Relaxed structures: Fm-3m MgO(100) on Cmce Ba2PdF6(100)

4 cells of MgO(100) on 1 of Ba2PdF6(100), with [01-1] along [001]; the film is strained by +3.8% and +3.7% in the plane and −1.8% along its normal. The learned potential PET-MAD placed the film on the substrate, for up to three pairs of terminations. DFT then relaxed up to 6 Å on each side of the interface, with the rest of the substrate held and the rest of the film rigid, and the same atoms of each slab alone.

The interface (12 Ba, 36 F, 36 Mg, 36 O and 6 Pd atoms), relaxed in r2SCAN+rVV10:
126
Lattice="6.1398 0 0 0 6.141 0 0 0 57.6" pbc="T T F"
F 1.495 1.486 7.048
F 4.655 4.646 7.053
Ba 0.005 3.067 8.271
Ba 3.072 6.137 8.271
F 5.14 1 9.617
F 1.003 5.144 9.612
F 2.086 2.078 9.675
F 4.071 4.059 9.681
Pd 0.001 0 11.026
Pd 3.074 3.067 11.055
F 5.154 0.982 12.441
F 2.084 2.089 12.441
F 4.056 4.052 12.441
F 0.986 5.159 12.441
Ba 3.07 0 13.77
Ba 0 3.071 13.77
F 1.535 1.502 15.3
F 4.605 1.568 15.3
F 1.535 4.573 15.3
F 4.605 4.639 15.3
Ba 0 0 16.829
Ba 3.07 3.071 16.829
F 4.056 0.982 18.159
F 0.986 2.089 18.159
F 5.154 4.052 18.159
F 2.084 5.159 18.159
Pd 3.07 0 19.562
Pd 0 3.071 19.562
F 4.056 0.982 20.966
F 0.986 2.089 20.966
F 5.154 4.052 20.966
F 2.084 5.159 20.966
Ba 0 0 22.295
Ba 3.07 3.071 22.295
F 1.535 1.502 23.825
F 4.605 1.568 23.825
F 1.535 4.573 23.825
F 4.605 4.639 23.825
Ba 3.07 0 25.354
Ba 0 3.071 25.354
F 3.846 3.845 26.441
F 5.158 0.945 26.742
F 0.965 5.147 26.745
F 1.913 1.915 26.844
Pd 3.035 3.022 28.046
Pd 6.101 6.088 28.161
F 4.164 4.142 29.2
F 5.062 0.903 29.568
F 0.923 5.053 29.569
F 2.23 2.203 29.651
Ba 6.046 2.958 30.838
Ba 2.982 6.019 30.853
F 1.039 1.018 31.918
F 4.167 4.134 31.95
Mg 1.151 1.12 33.925
O 5.78 2.675 33.929
Mg 4.229 4.196 33.941
O 2.707 5.749 33.924
O 2.689 2.656 34.013
O 5.76 5.728 34.026
Mg 4.244 1.14 34.107
Mg 1.171 4.21 34.107
O 1.163 1.129 36.062
O 4.236 1.135 36.093
Mg 2.696 2.663 36.07
Mg 5.774 2.669 36.066
O 1.169 4.204 36.092
O 4.231 4.199 36.062
Mg 2.702 5.742 36.065
Mg 5.768 5.736 36.074
Mg 1.165 1.131 38.129
Mg 4.236 1.133 38.143
O 2.7 2.666 38.135
O 5.771 2.668 38.131
Mg 1.167 4.203 38.143
Mg 4.234 4.201 38.129
O 2.701 5.738 38.131
O 5.77 5.737 38.135
O 1.166 1.132 40.193
O 4.236 1.132 40.193
Mg 2.701 2.667 40.193
Mg 5.77 2.667 40.193
O 1.166 4.202 40.193
O 4.236 4.202 40.193
Mg 2.701 5.738 40.193
Mg 5.77 5.738 40.193
Mg 1.166 1.132 42.249
Mg 4.236 1.132 42.249
O 2.701 2.667 42.249
O 5.77 2.667 42.249
Mg 1.166 4.202 42.249
Mg 4.236 4.202 42.249
O 2.701 5.738 42.249
O 5.77 5.738 42.249
O 1.166 1.132 44.304
O 4.236 1.132 44.304
Mg 2.701 2.667 44.304
Mg 5.77 2.667 44.304
O 1.166 4.202 44.304
O 4.236 4.202 44.304
Mg 2.701 5.738 44.304
Mg 5.77 5.738 44.304
O 2.699 2.666 46.349
O 5.769 2.666 46.349
O 2.699 5.737 46.349
O 5.769 5.737 46.349
Mg 1.161 1.132 46.364
Mg 4.231 1.132 46.364
Mg 1.161 4.202 46.364
Mg 4.231 4.202 46.364
O 1.163 1.131 48.404
O 4.232 1.131 48.404
Mg 2.7 2.668 48.422
Mg 5.77 2.668 48.422
O 1.163 4.201 48.404
O 4.232 4.201 48.404
Mg 2.7 5.739 48.422
Mg 5.77 5.739 48.422
Mg 1.164 1.132 50.469
Mg 4.234 1.132 50.469
O 2.699 2.667 50.494
O 5.769 2.667 50.494
Mg 1.164 4.202 50.469
Mg 4.234 4.202 50.469
O 2.699 5.737 50.494
O 5.769 5.737 50.494

The strained slab of Fm-3m MgO(100) alone (36 Mg and 36 O atoms), relaxed in r2SCAN+rVV10:
72
Lattice="6.1398 0 0 0 6.141 0 0 0 30.24" pbc="T T F"
Mg 1.171 1.131 6.909
Mg 4.241 1.131 6.909
O 2.706 2.666 6.864
O 5.776 2.666 6.864
Mg 1.171 4.201 6.909
Mg 4.241 4.201 6.909
O 2.706 5.736 6.864
O 5.776 5.736 6.864
Mg 2.706 2.666 8.943
Mg 5.776 2.666 8.943
Mg 2.706 5.736 8.943
Mg 5.776 5.736 8.943
O 1.171 1.13 8.951
O 4.241 1.13 8.951
O 1.171 4.201 8.951
O 4.241 4.201 8.951
Mg 1.171 1.131 11.007
Mg 4.241 1.131 11.007
O 2.706 2.666 11.006
O 5.776 2.666 11.006
Mg 1.171 4.201 11.007
Mg 4.241 4.201 11.007
O 2.706 5.736 11.006
O 5.776 5.736 11.006
O 1.171 1.13 13.065
O 4.241 1.13 13.065
Mg 2.706 2.666 13.065
Mg 5.776 2.666 13.065
O 1.171 4.201 13.065
O 4.241 4.201 13.065
Mg 2.706 5.736 13.065
Mg 5.776 5.736 13.065
Mg 1.171 1.13 15.12
Mg 4.241 1.13 15.12
O 2.706 2.666 15.12
O 5.776 2.666 15.12
Mg 1.171 4.201 15.12
Mg 4.241 4.201 15.12
O 2.706 5.736 15.12
O 5.776 5.736 15.12
O 1.171 1.13 17.176
O 4.241 1.13 17.176
Mg 2.706 2.666 17.176
Mg 5.776 2.666 17.176
O 1.171 4.201 17.176
O 4.241 4.201 17.176
Mg 2.706 5.736 17.176
Mg 5.776 5.736 17.176
Mg 1.167 1.13 19.235
Mg 4.237 1.13 19.235
O 2.704 2.665 19.221
O 5.774 2.665 19.221
Mg 1.167 4.201 19.235
Mg 4.237 4.201 19.235
O 2.704 5.735 19.221
O 5.774 5.735 19.221
O 1.168 1.129 21.276
O 4.238 1.129 21.276
Mg 2.706 2.667 21.294
Mg 5.776 2.667 21.294
O 1.168 4.2 21.276
O 4.238 4.2 21.276
Mg 2.706 5.737 21.294
Mg 5.776 5.737 21.294
Mg 1.169 1.131 23.34
Mg 4.239 1.131 23.34
Mg 1.169 4.201 23.34
Mg 4.239 4.201 23.34
O 2.705 2.665 23.365
O 5.774 2.665 23.365
O 2.705 5.736 23.365
O 5.774 5.736 23.365
